Relaxed structures from a DFT study of BHF adsorbed on Mo(110)

They can include metastable forms and reference structures, such as a clean host or a free molecule. Learned potentials proposed many of the starting structures, and made any amorphous part.

A slab (BFHMo64), relaxed in rev-vdW-DF2 with the first 32 atoms held:
67
Lattice="10.9074 0 0 -3.6358 10.2836 0 0 0 22.5" pbc="T T F"
Mo 0 0 6
Mo 2.727 0 6
Mo 5.454 0 6
Mo 8.181 0 6
Mo -0.909 2.571 6
Mo 1.818 2.571 6
Mo 4.545 2.571 6
Mo 7.272 2.571 6
Mo -1.818 5.142 6
Mo 0.909 5.142 6
Mo 3.636 5.142 6
Mo 6.363 5.142 6
Mo -2.727 7.713 6
Mo 0 7.713 6
Mo 2.727 7.713 6
Mo 5.454 7.713 6
Mo 0.909 1.285 8.226
Mo 3.636 1.285 8.226
Mo 6.363 1.285 8.226
Mo 9.089 1.285 8.226
Mo 0 3.856 8.226
Mo 2.727 3.856 8.226
Mo 5.454 3.856 8.226
Mo 8.181 3.856 8.226
Mo -0.909 6.427 8.226
Mo 1.818 6.427 8.226
Mo 4.545 6.427 8.226
Mo 7.272 6.427 8.226
Mo -1.818 8.998 8.226
Mo 0.909 8.998 8.226
Mo 3.636 8.998 8.226
Mo 6.363 8.998 8.226
Mo 1.825 2.581 10.446
Mo 7.261 10.268 10.441
Mo 2.723 0.002 10.467
Mo 5.45 0.006 10.466
Mo 8.176 0.003 10.466
Mo -0.905 2.567 10.467
Mo 4.544 2.573 10.473
Mo 7.274 2.572 10.458
Mo -1.811 5.141 10.466
Mo 0.911 5.142 10.473
Mo 6.365 5.143 10.464
Mo 3.643 5.153 10.455
Mo -2.722 7.709 10.466
Mo 0 7.716 10.458
Mo 2.727 7.716 10.464
Mo 5.457 7.717 10.468
Mo 0.914 1.293 12.645
Mo 3.653 1.307 12.627
Mo 6.36 1.291 12.607
Mo 9.067 1.299 12.595
Mo 5.472 3.847 12.602
Mo 0.015 3.879 12.627
Mo 2.743 3.878 12.628
Mo 8.198 3.859 12.601
Mo -0.904 6.427 12.607
Mo 1.802 6.441 12.602
Mo 4.538 6.418 12.601
Mo 7.268 6.428 12.598
Mo -1.798 8.982 12.595
Mo 0.906 9.015 12.601
Mo 3.638 8.995 12.598
Mo 6.363 8.998 12.588
B 1.749 2.49 14.261
H 0.995 1.391 14.466
F 2.071 2.954 15.484

A slab (BFHMo64), relaxed in rev-vdW-DF2 with the first 32 atoms held:
67
Lattice="10.9074 0 0 -3.6358 10.2836 0 0 0 22.5" pbc="T T F"
Mo 0 0 6
Mo 2.727 0 6
Mo 5.454 0 6
Mo 8.181 0 6
Mo -0.909 2.571 6
Mo 1.818 2.571 6
Mo 4.545 2.571 6
Mo 7.272 2.571 6
Mo -1.818 5.142 6
Mo 0.909 5.142 6
Mo 3.636 5.142 6
Mo 6.363 5.142 6
Mo -2.727 7.713 6
Mo 0 7.713 6
Mo 2.727 7.713 6
Mo 5.454 7.713 6
Mo 0.909 1.285 8.226
Mo 3.636 1.285 8.226
Mo 6.363 1.285 8.226
Mo 9.089 1.285 8.226
Mo 0 3.856 8.226
Mo 2.727 3.856 8.226
Mo 5.454 3.856 8.226
Mo 8.181 3.856 8.226
Mo -0.909 6.427 8.226
Mo 1.818 6.427 8.226
Mo 4.545 6.427 8.226
Mo 7.272 6.427 8.226
Mo -1.818 8.998 8.226
Mo 0.909 8.998 8.226
Mo 3.636 8.998 8.226
Mo 6.363 8.998 8.226
Mo 4.538 2.561 10.446
Mo 6.374 5.157 10.441
Mo 5.452 -0.001 10.473
Mo 8.173 0.001 10.466
Mo 10.905 -0.001 10.464
Mo 1.818 2.569 10.473
Mo 7.268 2.574 10.467
Mo 9.996 2.57 10.458
Mo -1.813 5.138 10.466
Mo 0.912 5.136 10.466
Mo 3.64 5.14 10.467
Mo 0 7.71 10.464
Mo 2.726 7.71 10.458
Mo 5.449 7.716 10.466
Mo 8.178 7.709 10.468
Mo -0.916 10.273 10.455
Mo 0.89 1.295 12.602
Mo 3.619 1.263 12.628
Mo 6.349 1.263 12.628
Mo 9.073 1.282 12.601
Mo 2.709 3.835 12.627
Mo 5.449 3.848 12.645
Mo 8.203 3.844 12.594
Mo 0.002 3.851 12.607
Mo -0.911 6.431 12.598
Mo 1.82 6.41 12.601
Mo 4.525 6.444 12.595
Mo 7.271 6.426 12.589
Mo -1.811 9.008 12.6
Mo 0.924 8.985 12.603
Mo 3.63 8.999 12.607
Mo 6.367 8.998 12.598
B 4.606 2.658 14.26
H 5.372 3.75 14.467
F 4.279 2.195 15.483

A slab (BFHMo64), relaxed in rev-vdW-DF2 with the first 32 atoms held:
67
Lattice="10.9074 0 0 -3.6358 10.2836 0 0 0 22.5" pbc="T T F"
Mo 0 0 6
Mo 2.727 0 6
Mo 5.454 0 6
Mo 8.181 0 6
Mo -0.909 2.571 6
Mo 1.818 2.571 6
Mo 4.545 2.571 6
Mo 7.272 2.571 6
Mo -1.818 5.142 6
Mo 0.909 5.142 6
Mo 3.636 5.142 6
Mo 6.363 5.142 6
Mo -2.727 7.713 6
Mo 0 7.713 6
Mo 2.727 7.713 6
Mo 5.454 7.713 6
Mo 0.909 1.285 8.226
Mo 3.636 1.285 8.226
Mo 6.363 1.285 8.226
Mo 9.089 1.285 8.226
Mo 0 3.856 8.226
Mo 2.727 3.856 8.226
Mo 5.454 3.856 8.226
Mo 8.181 3.856 8.226
Mo -0.909 6.427 8.226
Mo 1.818 6.427 8.226
Mo 4.545 6.427 8.226
Mo 7.272 6.427 8.226
Mo -1.818 8.998 8.226
Mo 0.909 8.998 8.226
Mo 3.636 8.998 8.226
Mo 6.363 8.998 8.226
Mo 0.016 0.021 10.437
Mo 3.62 5.121 10.431
Mo 2.733 0.001 10.466
Mo 8.183 0.003 10.468
Mo -0.91 2.577 10.463
Mo 1.822 2.575 10.463
Mo 4.551 2.565 10.466
Mo 7.275 2.569 10.457
Mo 0.902 5.145 10.463
Mo 6.36 5.139 10.471
Mo 9.08 5.15 10.472
Mo -2.729 7.718 10.475
Mo 0 7.714 10.46
Mo 2.728 7.711 10.466
Mo 5.454 7.718 10.453
Mo 1.831 10.28 10.474
Mo 0.905 1.276 12.591
Mo 3.628 1.293 12.6
Mo 6.378 1.272 12.607
Mo 9.067 1.299 12.608
Mo 0.008 3.849 12.598
Mo 5.474 3.837 12.588
Mo 2.727 3.865 12.586
Mo 8.181 3.86 12.605
Mo -0.928 6.434 12.606
Mo 1.807 6.444 12.603
Mo 4.515 6.433 12.623
Mo -1.796 8.987 12.612
Mo 0.924 8.994 12.6
Mo 6.396 9.039 12.601
Mo 7.284 6.444 12.659
Mo 3.674 8.982 12.669
H 5.597 6.304 14.122
B 5.354 7.755 14.198
F 5.431 8.034 15.509

A slab (BFHMo64), relaxed in rev-vdW-DF2 with the first 32 atoms held:
67
Lattice="10.9074 0 0 -3.6358 10.2836 0 0 0 22.5" pbc="T T F"
Mo 0 0 6
Mo 2.727 0 6
Mo 5.454 0 6
Mo 8.181 0 6
Mo -0.909 2.571 6
Mo 1.818 2.571 6
Mo 4.545 2.571 6
Mo 7.272 2.571 6
Mo -1.818 5.142 6
Mo 0.909 5.142 6
Mo 3.636 5.142 6
Mo 6.363 5.142 6
Mo -2.727 7.713 6
Mo 0 7.713 6
Mo 2.727 7.713 6
Mo 5.454 7.713 6
Mo 0.909 1.285 8.226
Mo 3.636 1.285 8.226
Mo 6.363 1.285 8.226
Mo 9.089 1.285 8.226
Mo 0 3.856 8.226
Mo 2.727 3.856 8.226
Mo 5.454 3.856 8.226
Mo 8.181 3.856 8.226
Mo -0.909 6.427 8.226
Mo 1.818 6.427 8.226
Mo 4.545 6.427 8.226
Mo 7.272 6.427 8.226
Mo -1.818 8.998 8.226
Mo 0.909 8.998 8.226
Mo 3.636 8.998 8.226
Mo 6.363 8.998 8.226
Mo -0.902 2.583 10.446
Mo 4.536 10.273 10.446
Mo 2.724 0.001 10.459
Mo 10.903 0.003 10.474
Mo 1.823 2.567 10.463
Mo 4.544 2.57 10.459
Mo 7.281 2.564 10.467
Mo 0.908 5.139 10.471
Mo 3.635 5.142 10.465
Mo 6.364 5.143 10.459
Mo -1.821 5.155 10.462
Mo 0 7.713 10.464
Mo 2.729 7.714 10.471
Mo 5.459 7.71 10.463
Mo 8.179 7.715 10.459
Mo 1.804 10.282 10.462
Mo 0.94 1.281 12.602
Mo 3.636 1.293 12.611
Mo 6.339 1.293 12.607
Mo 0.027 3.844 12.592
Mo 2.735 3.861 12.605
Mo 5.45 3.859 12.599
Mo 8.165 3.876 12.607
Mo -0.921 6.418 12.594
Mo 1.812 6.431 12.609
Mo 4.543 6.419 12.605
Mo 7.265 6.425 12.611
Mo -1.803 8.988 12.601
Mo 0.913 9.013 12.594
Mo 3.657 8.977 12.592
Mo 6.377 8.97 12.602
Mo 9.102 1.277 12.688
B 8.037 2.03 14.361
H 9.153 1.24 14.517
F 7.554 2.372 15.55

A slab (BFHMo64), relaxed in rev-vdW-DF2 with the first 32 atoms held:
67
Lattice="10.9074 0 0 -3.6358 10.2836 0 0 0 22.5" pbc="T T F"
Mo 0 0 6
Mo 2.727 0 6
Mo 5.454 0 6
Mo 8.181 0 6
Mo -0.909 2.571 6
Mo 1.818 2.571 6
Mo 4.545 2.571 6
Mo 7.272 2.571 6
Mo -1.818 5.142 6
Mo 0.909 5.142 6
Mo 3.636 5.142 6
Mo 6.363 5.142 6
Mo -2.727 7.713 6
Mo 0 7.713 6
Mo 2.727 7.713 6
Mo 5.454 7.713 6
Mo 0.909 1.285 8.226
Mo 3.636 1.285 8.226
Mo 6.363 1.285 8.226
Mo 9.089 1.285 8.226
Mo 0 3.856 8.226
Mo 2.727 3.856 8.226
Mo 5.454 3.856 8.226
Mo 8.181 3.856 8.226
Mo -0.909 6.427 8.226
Mo 1.818 6.427 8.226
Mo 4.545 6.427 8.226
Mo 7.272 6.427 8.226
Mo -1.818 8.998 8.226
Mo 0.909 8.998 8.226
Mo 3.636 8.998 8.226
Mo 6.363 8.998 8.226
Mo 5.463 0.011 10.447
Mo -0.007 7.701 10.447
Mo 0.003 -0.001 10.459
Mo 8.194 0.001 10.463
Mo -0.909 2.571 10.464
Mo 1.82 2.569 10.459
Mo 4.539 2.574 10.463
Mo 7.27 2.569 10.471
Mo -1.817 5.144 10.471
Mo 0.912 5.129 10.462
Mo 3.635 5.141 10.459
Mo 6.364 5.141 10.465
Mo 2.718 7.719 10.467
Mo 5.455 7.714 10.459
Mo 8.176 7.717 10.463
Mo -0.904 10.28 10.474
Mo 0.894 1.296 12.601
Mo 3.621 1.313 12.602
Mo 6.341 1.307 12.593
Mo 9.085 1.271 12.595
Mo 0.012 3.866 12.594
Mo 2.733 3.859 12.611
Mo 5.455 3.866 12.605
Mo 8.186 3.852 12.609
Mo -0.936 6.441 12.592
Mo 1.833 6.408 12.607
Mo 4.549 6.425 12.6
Mo 7.263 6.423 12.605
Mo -1.849 9.002 12.602
Mo 3.66 8.991 12.607
Mo 6.363 8.991 12.611
Mo 0.895 9.009 12.687
B 1.961 8.25 14.36
H 0.848 9.044 14.515
F 2.44 7.91 15.552
